Relaxed structures from a DFT study of these cases:
- (2,4-dimethylpentadienyl)(ethylcyclopentadienyl)ruthenium adsorbed on a full inhibitor layer of butanethiol (bound by BuSH → C4H9S* + ½ H2; 5.7 per nm²) on bare Ru(0001)
- the reaction Ru(EtCp)(dmpd) → C14H19Ru* + H* (by C-H scission; Ru(EtCp)(dmpd) = (2,4-dimethylpentadienyl)(ethylcyclopentadienyl)ruthenium) at a full inhibitor layer of butanethiol (bound by BuSH → C4H9S* + ½ H2; 5.7 per nm²) on bare Ru(0001)
- the reaction [C4H9S]* + Ru(EtCp)(dmpd) → dmpd* + [C4H9S]Ru(EtCp) (Ru(EtCp)(dmpd) = (2,4-dimethylpentadienyl)(ethylcyclopentadienyl)ruthenium) at a full inhibitor layer of butanethiol (bound by BuSH → C4H9S* + ½ H2; 5.7 per nm²) on bare Ru(0001)
- (2,4-dimethylpentadienyl)(ethylcyclopentadienyl)ruthenium adsorbed on a full inhibitor layer of butanethiol (bound by BuSH → C4H9S* + ½ H2; 5.7 per nm²), less one molecule per cell, on bare Ru(0001)
- the reaction Ru(EtCp)(dmpd) → C14H19Ru* + H* (by C-H scission; Ru(EtCp)(dmpd) = (2,4-dimethylpentadienyl)(ethylcyclopentadienyl)ruthenium) at a full inhibitor layer of butanethiol (bound by BuSH → C4H9S* + ½ H2; 5.7 per nm²), less one molecule per cell, on bare Ru(0001)
- the reaction [C4H9S]* + Ru(EtCp)(dmpd) → dmpd* + [C4H9S]Ru(EtCp) (Ru(EtCp)(dmpd) = (2,4-dimethylpentadienyl)(ethylcyclopentadienyl)ruthenium) at a full inhibitor layer of butanethiol (bound by BuSH → C4H9S* + ½ H2; 5.7 per nm²), less one molecule per cell, on bare Ru(0001)

They can include metastable forms and reference structures, such as a clean host or a free molecule. Learned potentials proposed many of the starting structures, and made any amorphous part.

A slab (C50H101Ru101S9), relaxed in r2SCAN+rVV10 with the first 50 atoms held:
261
Lattice="13.485 0 0 -6.7425 11.6784 0 0 0 32.5" pbc="T T F"
Ru 0 1.557 6
Ru 2.697 1.557 6
Ru 5.394 1.557 6
Ru 8.091 1.557 6
Ru 10.788 1.557 6
Ru -1.349 3.893 6
Ru 1.348 3.893 6
Ru 4.045 3.893 6
Ru 6.742 3.893 6
Ru 9.439 3.893 6
Ru -2.697 6.229 6
Ru 0 6.229 6
Ru 2.697 6.229 6
Ru 5.394 6.229 6
Ru 8.091 6.229 6
Ru -4.046 8.564 6
Ru -1.349 8.564 6
Ru 1.348 8.564 6
Ru 4.045 8.564 6
Ru 6.742 8.564 6
Ru -5.394 10.9 6
Ru -2.697 10.9 6
Ru 0 10.9 6
Ru 2.697 10.9 6
Ru 5.394 10.9 6
Ru 1.348 0.779 8.126
Ru 4.045 0.779 8.126
Ru 6.742 0.779 8.126
Ru 9.439 0.779 8.126
Ru 12.136 0.779 8.126
Ru 0 3.114 8.126
Ru 2.697 3.114 8.126
Ru 5.394 3.114 8.126
Ru 8.091 3.114 8.126
Ru 10.788 3.114 8.126
Ru -1.349 5.45 8.126
Ru 1.348 5.45 8.126
Ru 4.045 5.45 8.126
Ru 6.742 5.45 8.126
Ru 9.439 5.45 8.126
Ru -2.697 7.786 8.126
Ru 0 7.786 8.126
Ru 2.697 7.786 8.126
Ru 5.394 7.786 8.126
Ru 8.091 7.786 8.126
Ru -4.046 10.121 8.126
Ru -1.349 10.121 8.126
Ru 1.348 10.121 8.126
Ru 4.045 10.121 8.126
Ru 6.742 10.121 8.126
Ru 5.388 1.556 10.235
Ru 8.088 1.554 10.238
Ru 10.784 1.558 10.237
Ru -1.36 3.892 10.241
Ru 6.736 3.901 10.246
Ru -2.707 6.237 10.224
Ru -0.007 6.224 10.228
Ru 8.088 6.23 10.246
Ru -4.052 8.572 10.239
Ru -1.346 8.556 10.243
Ru 1.352 8.555 10.248
Ru 4.052 8.562 10.236
Ru -2.707 10.904 10.242
Ru 0.005 10.905 10.245
Ru 2.702 10.899 10.231
Ru 0.012 1.553 10.255
Ru 2.691 1.568 10.25
Ru 1.36 3.883 10.251
Ru 4.041 3.895 10.261
Ru 9.444 3.894 10.252
Ru 2.697 6.23 10.262
Ru 5.399 6.238 10.259
Ru 6.737 8.571 10.273
Ru -5.392 10.904 10.266
Ru 5.398 10.895 10.259
Ru 1.354 0.785 12.345
Ru 4.051 0.777 12.3
Ru 6.777 0.774 12.311
Ru 9.432 0.764 12.288
Ru 12.131 0.776 12.309
Ru -0.003 3.134 12.311
Ru 5.408 3.101 12.312
Ru 10.78 3.11 12.316
Ru 8.075 3.153 12.302
Ru -1.356 5.443 12.285
Ru 4.04 5.424 12.334
Ru 9.414 5.432 12.323
Ru 1.325 5.473 12.305
Ru 6.749 5.466 12.287
Ru -2.682 7.75 12.302
Ru 0.006 7.799 12.318
Ru 2.696 7.767 12.322
Ru 8.083 7.772 12.325
Ru -4.02 10.122 12.326
Ru -1.342 10.117 12.299
Ru 1.341 10.129 12.312
Ru 4.043 10.113 12.319
Ru 2.699 3.143 12.36
Ru 5.428 7.766 12.353
Ru 6.75 10.177 12.357
S 5.391 1.497 14.027
S 10.686 1.529 14.044
S -4.018 8.5 14.011
S 4.03 8.545 14.014
S 0.024 9.323 14.049
S -0.181 4.648 14.062
S 3.584 4.255 14.317
S 8.594 4.371 14.271
S -5.858 11.345 14.338
H 7.273 6.229 15.143
H -0.259 1.633 15.186
H 6.383 4.703 15.266
H 2.241 6.015 15.348
H 8.753 1.246 15.408
C 7.359 5.173 15.415
H -2.037 4.16 15.451
C -0.004 0.67 15.629
C 9.817 1.143 15.637
C 2.549 5.011 15.649
C 4.725 1.346 15.734
H 3.756 1.848 15.68
H 1.656 4.389 15.725
C -1.026 4.496 15.686
H 5.827 9.745 15.716
H 10.041 0.086 15.816
C -4.405 8.328 15.799
C 0.276 9.056 15.849
H 12.553 0.149 15.879
H 4.55 0.276 15.882
H -1.617 6.533 15.948
H 1.158 8.416 15.923
H 8.006 8.519 15.853
C 3.974 8.698 15.851
H 9.269 7.277 16.034
H 3.248 9.493 16.043
H -0.498 3.702 16.221
H 3.577 7.755 16.235
H -0.591 8.486 16.187
H 1.322 10.878 16.276
H -0.42 11.014 16.287
H 5.962 8.135 16.384
C 5.346 9.04 16.401
H -3.781 10.293 16.363
H 9.977 3.063 16.538
C -1.011 5.786 16.476
H 0.011 6.178 16.517
H 1.777 1.411 16.564
H 5.675 3.036 16.631
C 0.406 10.37 16.593
H 6.637 1.568 16.702
H -2.578 9.052 16.688
C -3.652 9.266 16.718
C 0.894 0.826 16.849
C 5.615 1.955 16.796
C 10.252 2.032 16.774
C 7.888 4.986 16.833
H 8.954 5.251 16.846
H 11.339 2.007 16.868
H 4.185 5.644 16.905
C 3.305 4.991 16.966
H 7.842 3.924 17.103
H 3.689 3.98 17.144
H -5.476 11.523 17.163
H 7.212 6.874 17.583
H -0.254 2.439 17.705
C 5.29 9.625 17.812
H 4.575 10.458 17.818
H -2.586 5.288 17.857
C -1.529 5.572 17.896
H 6.103 5.556 17.899
C 7.166 5.822 17.881
C 0.198 1.498 18.032
H 8.532 1.643 18.005
H 2.082 6.434 17.993
C 9.624 1.636 18.104
H 1.519 4.785 18.143
C 2.426 5.404 18.142
C -4.188 9.126 18.143
H -5.267 9.322 18.126
H 6.261 10.071 18.054
C 0.387 10.201 18.112
C 5.068 1.66 18.19
H 4.007 1.937 18.22
H 1.626 8.425 18.185
H 9.898 0.602 18.348
H -1.007 4.717 18.346
H -1.84 7.668 18.343
H 5.097 0.58 18.362
H 12.852 0.867 18.37
H -0.55 9.715 18.401
H -4.082 8.087 18.472
H 2.504 9.928 18.453
H 4.016 8.055 18.607
H 0.374 11.194 18.576
C 1.564 9.409 18.653
C -1.348 6.797 18.78
H -3.595 11.096 18.812
H 1.952 2.444 18.872
H -0.289 7.04 18.897
C 4.918 8.604 18.88
H 9.778 3.605 18.98
H 5.72 7.874 19.01
C -3.52 10.058 19.141
C 1.137 1.791 19.194
C 10.06 2.577 19.217
H 5.752 3.471 19.159
H 6.871 2.118 19.315
C 5.811 2.389 19.299
H 11.148 2.555 19.329
C 7.764 5.667 19.274
H 8.822 5.946 19.277
H -2.46 9.825 19.256
C 3.132 5.279 19.486
H 4.046 5.878 19.506
H 1.579 0.877 19.597
H 7.697 4.634 19.622
H 3.414 4.241 19.681
H 1.497 9.262 19.732
H -1.768 6.643 19.777
H 4.727 9.077 19.846
H 0.614 2.297 20.009
H 7.252 6.299 20.004
H -3.984 9.983 20.127
H 9.625 2.317 20.183
H 11.151 0.148 20.313
H 5.395 2.156 20.282
H 2.495 5.612 20.309
H 8.468 0.339 20.5
H 6.577 10.756 20.538
C 3.794 11.395 21.089
C 2.378 11.51 21.195
H -1.77 3.472 21.385
C 6.717 10.937 21.607
H -0.094 0.335 21.771
H -5.758 10.619 21.867
H -0.519 2.436 22.099
H 7.364 2.892 22.127
H 5.749 9.118 22.219
C 4.271 10.626 22.19
C -1.31 3.153 22.321
H 9.593 3.606 22.293
C 5.682 10.191 22.437
C 1.968 10.809 22.365
H 0.953 10.695 22.715
H -0.831 4.024 22.779
Ru 9.988 0.758 23.02
C 3.141 10.264 22.991
C 9.811 2.94 23.124
C 7.322 2.59 23.175
H 6.689 1.704 23.255
C 11.177 2.563 23.28
H 5.904 10.296 23.503
C 8.688 2.31 23.739
H 6.835 3.389 23.742
H 3.17 9.648 23.877
H 12.593 1.197 24.083
C 11.582 1.573 24.23
C 8.88 1.343 24.773
H 7.999 0.757 25.026
H 11.307 1.638 25.273
H 9.511 1.553 25.625

A slab (C50H101Ru101S9), relaxed in r2SCAN+rVV10 with the first 50 atoms held:
261
Lattice="13.485 0 0 -6.7425 11.6784 0 0 0 32.5" pbc="T T F"
Ru 0 1.557 6
Ru 2.697 1.557 6
Ru 5.394 1.557 6
Ru 8.091 1.557 6
Ru 10.788 1.557 6
Ru -1.349 3.893 6
Ru 1.348 3.893 6
Ru 4.045 3.893 6
Ru 6.742 3.893 6
Ru 9.439 3.893 6
Ru -2.697 6.229 6
Ru 0 6.229 6
Ru 2.697 6.229 6
Ru 5.394 6.229 6
Ru 8.091 6.229 6
Ru -4.046 8.564 6
Ru -1.349 8.564 6
Ru 1.348 8.564 6
Ru 4.045 8.564 6
Ru 6.742 8.564 6
Ru -5.394 10.9 6
Ru -2.697 10.9 6
Ru 0 10.9 6
Ru 2.697 10.9 6
Ru 5.394 10.9 6
Ru 1.348 0.779 8.126
Ru 4.045 0.779 8.126
Ru 6.742 0.779 8.126
Ru 9.439 0.779 8.126
Ru 12.136 0.779 8.126
Ru 0 3.114 8.126
Ru 2.697 3.114 8.126
Ru 5.394 3.114 8.126
Ru 8.091 3.114 8.126
Ru 10.788 3.114 8.126
Ru -1.349 5.45 8.126
Ru 1.348 5.45 8.126
Ru 4.045 5.45 8.126
Ru 6.742 5.45 8.126
Ru 9.439 5.45 8.126
Ru -2.697 7.786 8.126
Ru 0 7.786 8.126
Ru 2.697 7.786 8.126
Ru 5.394 7.786 8.126
Ru 8.091 7.786 8.126
Ru -4.046 10.121 8.126
Ru -1.349 10.121 8.126
Ru 1.348 10.121 8.126
Ru 4.045 10.121 8.126
Ru 6.742 10.121 8.126
Ru 2.689 1.568 10.246
Ru 5.39 1.557 10.235
Ru 8.093 1.552 10.24
Ru 10.783 1.557 10.238
Ru -1.359 3.893 10.243
Ru 6.733 3.9 10.248
Ru -2.704 6.235 10.226
Ru -0.004 6.225 10.23
Ru 8.089 6.228 10.244
Ru -4.052 8.571 10.234
Ru -1.347 8.555 10.244
Ru 1.353 8.553 10.248
Ru 4.052 8.563 10.235
Ru -2.707 10.903 10.24
Ru 0.006 10.903 10.242
Ru 2.701 10.901 10.235
Ru 0.012 1.558 10.264
Ru 1.358 3.887 10.257
Ru 4.039 3.893 10.259
Ru 9.445 3.894 10.251
Ru 2.698 6.228 10.256
Ru 5.397 6.237 10.259
Ru 6.736 8.571 10.272
Ru -5.394 10.906 10.261
Ru 5.398 10.9 10.257
Ru 1.357 0.782 12.341
Ru 4.046 0.771 12.295
Ru 6.782 0.768 12.303
Ru 9.431 0.766 12.303
Ru 12.131 0.778 12.314
Ru -0.015 3.132 12.318
Ru 5.403 3.095 12.317
Ru 10.782 3.117 12.315
Ru 8.07 3.151 12.302
Ru -1.338 5.433 12.277
Ru 4.039 5.419 12.33
Ru 9.416 5.436 12.319
Ru 1.301 5.487 12.319
Ru 6.755 5.459 12.29
Ru -2.679 7.749 12.304
Ru 0.003 7.81 12.321
Ru 2.701 7.769 12.324
Ru 5.429 7.765 12.348
Ru 8.081 7.771 12.319
Ru -4.023 10.118 12.323
Ru -1.35 10.114 12.295
Ru 1.345 10.123 12.314
Ru 4.045 10.112 12.313
Ru 2.686 3.139 12.356
Ru 6.746 10.177 12.351
S 5.408 1.458 14.011
S 10.687 1.561 14.045
S -4.03 8.5 14.002
S 4.033 8.566 14.013
S -0.097 4.705 14.139
S 0.018 9.338 14.067
S 3.609 4.204 14.28
S 8.522 4.434 14.261
S -5.848 11.332 14.32
H 7.251 6.334 15.117
H -1.521 6.38 15.119
H -0.064 1.698 15.222
H 6.344 4.825 15.307
H 2.197 5.914 15.294
H -2.148 4.752 15.39
C 7.329 5.286 15.421
C -1.252 5.375 15.454
C 0.065 0.69 15.62
H 8.861 1.417 15.564
C 4.853 1.289 15.748
C 9.939 1.32 15.722
H 3.864 1.758 15.747
C 2.709 5.023 15.665
H 12.562 0.266 15.817
H 1.147 8.153 15.781
C -4.37 8.412 15.802
C 0.267 8.799 15.809
C 3.754 8.834 15.808
H 3.059 9.676 15.85
H 4.732 0.215 15.912
H 8.059 8.682 15.896
H 10.165 0.279 15.979
H 1.958 4.308 16.012
H -4.239 7.359 16.064
H -0.597 8.179 16.056
H 5.594 9.905 16.103
H 3.249 7.942 16.182
H 4.431 6.086 16.328
H -3.655 10.353 16.333
H 1.216 10.627 16.435
H 5.922 2.992 16.463
H 10.088 3.291 16.529
H -2.439 9.092 16.458
H 1.911 1.116 16.632
H 5.656 8.214 16.566
C 5.021 9.107 16.586
C -3.495 9.316 16.642
H 6.76 1.47 16.737
H 11.547 2.332 16.732
C 3.724 5.358 16.741
C 5.773 1.947 16.754
C 10.454 2.288 16.767
C 7.892 5.14 16.831
C -0.636 5.375 16.836
H 8.963 5.378 16.805
H 0.311 5.925 16.825
C 0.427 9.95 16.783
H -0.494 10.544 16.804
C 0.936 0.674 16.867
H 4.317 4.466 16.975
H 7.831 4.09 17.146
H -0.396 4.348 17.136
H -5.603 11.313 17.153
H 7.292 7.074 17.532
H -1.806 7.028 17.55
H 0.174 2.465 17.778
H 2.317 6.621 17.791
H -2.523 5.463 17.862
H 6.158 5.804 17.943
C -1.571 6.004 17.864
C 7.227 6.036 17.873
C 0.311 1.412 18.048
C 3.097 5.887 18.031
C 4.675 9.475 18.026
H 4.055 10.381 18.024
H 4.134 2.228 18.107
H 1.648 8.822 18.148
C -3.821 9.142 18.124
H 12.791 1.016 18.234
H 8.903 1.785 18.166
C 5.171 1.874 18.154
C 9.996 1.876 18.162
C 0.744 9.442 18.187
H -4.893 9.307 18.271
H 10.382 0.873 18.381
H 1.756 4.213 18.412
H -3.634 8.103 18.415
H 4.046 8.684 18.448
H 5.116 0.826 18.464
H -0.062 8.776 18.516
H 6.501 10.514 18.54
H 3.858 6.431 18.593
H -3.268 11.124 18.78
H 5.922 3.746 18.934
C 2.523 4.798 18.926
H 6.526 8.796 18.922
C 5.893 9.688 18.908
H -1.961 9.943 18.898
H 1.797 11.185 18.932
C -3.038 10.085 19.022
H 10.012 3.832 19.096
H 2.149 1.705 19.165
C 5.934 2.684 19.19
H 3.313 4.112 19.243
C 7.881 5.912 19.244
H 8.949 6.138 19.186
C 0.937 10.565 19.197
H 0.062 11.218 19.235
C 1.141 1.315 19.321
H 6.98 2.369 19.251
C 10.438 2.839 19.253
H 11.527 2.941 19.261
C -0.984 6.018 19.269
H -0.04 6.569 19.294
H 1.238 0.276 19.648
H 7.783 4.899 19.641
H -0.778 5.004 19.618
H 2.076 5.22 19.828
H 5.607 9.902 19.94
H -1.665 6.487 19.984
H 7.441 6.599 19.97
H 5.255 7.394 20.037
H 0.69 1.882 20.139
H -3.275 9.928 20.077
H 10.127 2.494 20.242
H 5.495 2.578 20.185
H 1.102 10.177 20.205
H 2.849 8.544 20.463
C 4.575 7.165 20.842
C 3.301 7.767 21.062
H 4.197 11.337 21.375
H 7.803 8.792 21.498
C 4.789 6.199 21.866
H 5.655 5.558 21.965
H 6.278 10.479 22.012
C 2.741 7.174 22.228
H 2.739 11.022 22.331
C 3.798 11.277 22.39
H 7.994 7.363 22.529
C 7.854 8.445 22.533
H 3.321 3.468 22.573
C 3.648 6.198 22.745
H 1.789 7.43 22.672
H 10.61 0.594 22.841
Ru 4.634 8.155 22.821
H 1.744 4.202 22.85
C 5.877 9.952 22.874
H -4.743 8.886 22.997
C 4.534 10.271 23.236
C 2.698 3.961 23.323
C 6.621 8.816 23.314
C 3.379 5.228 23.848
H 2.509 3.25 24.129
H 4.319 4.969 24.341
C 3.86 9.559 24.275
H 2.785 9.718 24.314
C 6.133 7.977 24.363
H 6.646 7.023 24.46
H 2.751 5.704 24.605
H 5.817 8.387 25.312
H 4.306 9.43 25.251

A slab (C46H92Ru101S8), relaxed in r2SCAN+rVV10 with the first 50 atoms held:
247
Lattice="13.485 0 0 -6.7425 11.6784 0 0 0 32.5" pbc="T T F"
Ru 0 1.557 6
Ru 2.697 1.557 6
Ru 5.394 1.557 6
Ru 8.091 1.557 6
Ru 10.788 1.557 6
Ru -1.349 3.893 6
Ru 1.348 3.893 6
Ru 4.045 3.893 6
Ru 6.742 3.893 6
Ru 9.439 3.893 6
Ru -2.697 6.229 6
Ru 0 6.229 6
Ru 2.697 6.229 6
Ru 5.394 6.229 6
Ru 8.091 6.229 6
Ru -4.046 8.564 6
Ru -1.349 8.564 6
Ru 1.348 8.564 6
Ru 4.045 8.564 6
Ru 6.742 8.564 6
Ru -5.394 10.9 6
Ru -2.697 10.9 6
Ru 0 10.9 6
Ru 2.697 10.9 6
Ru 5.394 10.9 6
Ru 1.348 0.779 8.126
Ru 4.045 0.779 8.126
Ru 6.742 0.779 8.126
Ru 9.439 0.779 8.126
Ru 12.136 0.779 8.126
Ru 0 3.114 8.126
Ru 2.697 3.114 8.126
Ru 5.394 3.114 8.126
Ru 8.091 3.114 8.126
Ru 10.788 3.114 8.126
Ru -1.349 5.45 8.126
Ru 1.348 5.45 8.126
Ru 4.045 5.45 8.126
Ru 6.742 5.45 8.126
Ru 9.439 5.45 8.126
Ru -2.697 7.786 8.126
Ru 0 7.786 8.126
Ru 2.697 7.786 8.126
Ru 5.394 7.786 8.126
Ru 8.091 7.786 8.126
Ru -4.046 10.121 8.126
Ru -1.349 10.121 8.126
Ru 1.348 10.121 8.126
Ru 4.045 10.121 8.126
Ru 6.742 10.121 8.126
Ru 5.388 1.558 10.237
Ru 8.093 1.554 10.244
Ru 10.789 1.559 10.233
Ru -1.358 3.891 10.243
Ru 6.738 3.899 10.248
Ru -2.706 6.242 10.23
Ru -0.005 6.223 10.231
Ru -4.047 8.568 10.236
Ru 4.052 8.563 10.234
Ru -5.389 10.907 10.25
Ru -2.7 10.905 10.234
Ru 0.003 10.905 10.248
Ru 2.704 10.904 10.235
Ru 0.005 1.545 10.257
Ru 2.684 1.561 10.255
Ru 1.358 3.884 10.253
Ru 4.042 3.89 10.258
Ru 9.445 3.896 10.254
Ru 2.698 6.229 10.266
Ru 5.399 6.235 10.252
Ru 8.092 6.231 10.252
Ru -1.355 8.558 10.256
Ru 1.356 8.556 10.254
Ru 6.743 8.564 10.26
Ru 5.395 10.901 10.262
Ru 12.18 0.748 12.35
Ru 1.35 0.776 12.299
Ru 4.029 0.767 12.312
Ru 6.783 0.779 12.315
Ru 9.455 0.767 12.305
Ru 0.008 3.117 12.316
Ru 5.408 3.102 12.318
Ru 10.787 3.099 12.325
Ru 8.086 3.159 12.311
Ru -1.354 5.447 12.291
Ru 4.042 5.418 12.328
Ru 9.425 5.426 12.32
Ru 1.325 5.469 12.307
Ru 6.744 5.466 12.282
Ru -2.694 7.763 12.325
Ru 0.002 7.799 12.32
Ru 2.701 7.769 12.329
Ru 5.431 7.767 12.341
Ru 8.07 7.791 12.334
Ru -4.039 10.133 12.305
Ru -1.34 10.116 12.307
Ru 1.345 10.133 12.317
Ru 4.049 10.12 12.316
Ru 6.761 10.161 12.286
Ru 2.696 3.137 12.365
S 5.376 1.497 14.031
S 4.068 8.568 14.015
S 10.729 1.545 14.083
S -0.178 4.623 14.067
S -4.082 8.615 14.064
S 0.013 9.323 14.051
S 3.556 4.282 14.321
S 8.633 4.384 14.274
H 7.015 6.187 14.755
H -4.291 11.389 14.861
H -5.869 10.677 14.977
H 2.252 6.146 15.203
H 8.709 1.509 15.346
C 7.345 5.277 15.273
H -1.989 4 15.435
H 6.488 4.607 15.372
C -4.931 10.802 15.534
H 5.063 10.757 15.467
C 9.73 1.241 15.628
H 3.678 1.8 15.639
C 2.563 5.176 15.601
C 4.672 1.356 15.731
H 1.435 1.829 15.739
C -1.03 4.453 15.686
C -4.297 9.444 15.731
H 9.781 0.158 15.763
H 1.67 4.577 15.787
H -1.808 6.443 15.753
C 4.09 8.891 15.833
H 4.561 0.282 15.908
H -0.106 1.016 15.869
C 0.067 9.103 15.88
H 0.815 8.327 16.063
H 3.074 9.225 16.067
H 6.124 9.512 16.095
H -0.234 11.198 16.12
H -0.915 8.706 16.151
H -3.29 9.507 16.157
C 5.122 9.943 16.199
H -0.442 3.748 16.281
H 4.268 7.928 16.316
H -4.905 8.769 16.342
C 0.819 1.226 16.416
C -1.201 5.784 16.387
H 8.844 6.264 16.446
H 1.409 10.693 16.4
H -0.224 6.267 16.505
H 5.578 3.106 16.551
H 10.176 3.073 16.627
C 7.974 5.616 16.615
H 4.33 5.807 16.647
C 0.367 10.413 16.584
H 6.502 1.638 16.828
C 5.486 2.044 16.803
C 10.202 2.003 16.847
C -5.211 11.608 16.793
C 3.379 5.313 16.872
H 11.242 1.75 17.082
H 8.36 4.693 17.068
H 6.597 7.19 17.131
H 3.639 4.317 17.25
H 2.47 0.146 17.318
H 0.573 1.831 17.29
H -5.825 11.022 17.487
H -2.837 5.143 17.622
C 7.006 6.278 17.586
H 2.478 7.121 17.59
C 4.923 10.492 17.612
H 6.155 5.609 17.745
H 3.881 10.809 17.722
H 5.524 11.399 17.73
H 8.291 2.06 17.817
C -1.854 5.605 17.755
C 2.631 6.096 17.947
H -2.617 7.626 17.94
C 9.309 1.738 18.057
H 3.778 2.225 18.087
H 1.628 5.669 18.076
C 0.097 10.37 18.088
C 4.822 1.901 18.17
H 9.251 0.662 18.252
H -0.945 10.072 18.258
H 4.779 0.841 18.449
H -1.262 4.9 18.351
C -2.006 6.918 18.509
H 0.934 8.406 18.513
H 0.194 11.386 18.487
H 4.678 8.592 18.64
H 6.328 9.211 18.648
H -1.033 7.385 18.681
C 5.276 9.502 18.713
H 2.075 9.73 18.712
H 8.468 7.326 18.801
H 2.167 3.353 18.913
C 7.657 6.602 18.923
C 1.03 9.439 18.852
H 5.613 3.75 18.976
H 9.802 3.545 19.146
H 4.384 6.478 19.169
C 9.795 2.463 19.304
C 5.521 2.699 19.262
C 3.36 6.115 19.286
H 6.53 2.319 19.446
H 8.086 5.701 19.37
H 1.296 0.85 19.451
H -2.484 6.773 19.48
H 10.816 2.164 19.555
C 1.381 3.084 19.6
H 6.94 7.018 19.634
H 3.415 5.116 19.724
H 5.107 9.929 19.705
C 0.892 1.764 19.862
H 0.819 9.456 19.923
H 2.858 6.767 20.006
H 9.157 2.255 20.167
H 4.959 2.657 20.197
C 0.565 3.987 20.361
H 0.67 5.063 20.388
C -0.215 1.862 20.75
H 12.703 1.03 21.14
C -0.428 3.239 21.063
H -2.327 4.153 21.246
H 3.444 0.462 21.391
Ru 1.661 2.651 21.708
C -1.519 3.817 21.908
C 3.326 1.317 22.053
H 4.254 1.841 22.239
H 3.039 5.07 22.243
H -1.142 4.717 22.402
H -5.121 10.954 22.364
H 10.922 1.994 22.455
H 4.106 3.642 22.536
C 3.096 4.027 22.544
C 11.401 2.848 22.938
C 2.356 1.154 23.088
C -5.068 11.508 23.302
H -1.291 2.466 23.584
H 10.651 3.336 23.562
C 2.159 3.647 23.556
H 1.122 5.523 23.553
H -6.08 11.625 23.694
C 1.901 2.275 23.846
H -4.497 10.897 24.008
C 1.298 4.683 24.227
H 1.093 2.08 24.547
H 0.335 4.279 24.542
H 1.806 5.08 25.112
